Relaxed structures: I4/mmm Bi2O2Se(101) on Pc Ag2ZnSiS4(010)

4 cells of Bi2O2Se(101) on 2 of Ag2ZnSiS4(010), with [010] along [101]; the film is strained by +1.3% and −0.3% in the plane and −0.4% along its normal. The learned potential PET-MAD placed the film on the substrate, for up to three pairs of terminations. DFT then relaxed up to 6 Å on each side of the interface, with the rest of the substrate held and the rest of the film rigid, and the same atoms of each slab alone.

The strained slab of I4/mmm Bi2O2Se(101) alone (48 Bi, 48 O and 24 Se atoms), relaxed in r2SCAN+rVV10:
120
Lattice="-0.0649 7.8577 0 -12.8041 0 0 0 0 33.6" pbc="T T F"
Bi -7.692 1.252 6.503
Bi -1.306 3.215 6.503
Bi -7.725 5.181 6.503
Bi -1.337 7.144 6.502
O -2.515 1.174 6.687
O -8.934 3.139 6.687
O -2.548 5.103 6.688
O -8.967 7.068 6.686
Se -12.18 1.16 7.551
Se -5.795 3.125 7.552
Se -12.213 5.089 7.552
Se -5.827 7.053 7.552
O -8.574 1.184 8.48
O -2.188 3.149 8.48
O -8.607 5.112 8.48
O -2.22 7.077 8.479
Bi -3.327 1.191 8.681
Bi -9.745 3.155 8.681
Bi -3.36 5.12 8.681
Bi -9.778 7.084 8.681
Bi -6.791 1.233 10.079
Bi -0.406 3.198 10.079
Bi -6.824 5.162 10.079
Bi -0.438 7.127 10.078
O -1.667 1.185 10.341
O -8.085 3.15 10.341
O -1.699 5.114 10.341
O -8.118 7.079 10.341
Se -11.053 1.188 11.298
Se -4.667 3.153 11.298
Se -11.085 5.117 11.298
Se -4.699 7.082 11.299
O -7.543 1.202 12.191
O -1.157 3.167 12.191
O -7.576 5.131 12.191
O -1.19 7.095 12.191
Bi -2.329 1.169 12.57
Bi -8.747 3.134 12.57
Bi -2.361 5.098 12.57
Bi -8.78 7.062 12.57
Bi -5.746 1.218 13.655
Bi -12.164 3.183 13.655
Bi -5.778 5.147 13.655
Bi -12.197 7.112 13.655
O -0.534 1.199 14.032
O -6.953 3.163 14.032
O -0.567 5.128 14.032
O -6.985 7.092 14.032
Se -9.86 1.205 14.955
Se -3.474 3.169 14.955
Se -9.893 5.134 14.955
Se -3.507 7.098 14.955
O -6.369 1.202 15.88
O -12.787 3.167 15.88
O -6.401 5.131 15.88
O -12.819 7.095 15.88
Bi -1.154 1.169 16.26
Bi -7.573 3.134 16.26
Bi -1.187 5.098 16.26
Bi -7.605 7.062 16.26
Bi -4.572 1.218 17.345
Bi -10.99 3.183 17.345
Bi -4.604 5.147 17.345
Bi -11.022 7.112 17.345
O -12.164 1.199 17.721
O -5.778 3.163 17.721
O -12.197 5.128 17.721
O -5.811 7.092 17.721
Se -8.686 1.205 18.644
Se -2.3 3.169 18.644
Se -8.718 5.134 18.644
Se -2.333 7.098 18.644
O -5.194 1.202 19.569
O -11.613 3.167 19.569
O -5.227 5.131 19.569
O -11.645 7.095 19.569
Bi -12.784 1.169 19.949
Bi -6.398 3.134 19.949
Bi -12.816 5.098 19.949
Bi -6.431 7.062 19.949
Bi -3.397 1.218 21.034
Bi -9.815 3.183 21.034
Bi -3.43 5.147 21.034
Bi -9.848 7.112 21.034
O -10.99 1.199 21.41
O -4.604 3.163 21.41
O -11.022 5.128 21.41
O -4.636 7.092 21.41
Se -7.511 1.205 22.333
Se -1.126 3.169 22.333
Se -7.544 5.134 22.333
Se -1.158 7.098 22.333
O -4.067 1.214 23.253
O -10.486 3.178 23.253
O -4.1 5.142 23.253
O -10.518 7.107 23.253
Bi -11.748 1.169 23.528
Bi -5.362 3.133 23.528
Bi -11.78 5.098 23.528
Bi -5.394 7.062 23.528
Bi -2.399 1.209 24.917
Bi -8.817 3.173 24.917
Bi -2.432 5.137 24.917
Bi -8.85 7.102 24.917
O -9.976 1.215 25.117
O -3.59 3.179 25.117
O -10.008 5.143 25.117
O -3.622 7.108 25.117
Se -6.389 1.248 26.005
Se -12.808 3.213 26.005
Se -6.422 5.177 26.005
Se -12.84 7.142 26.005
O -3.239 1.22 26.914
O -9.657 3.185 26.914
O -3.271 5.149 26.914
O -9.689 7.114 26.914
Bi -10.864 1.135 27.091
Bi -4.478 3.099 27.091
Bi -10.896 5.063 27.091
Bi -4.511 7.028 27.091
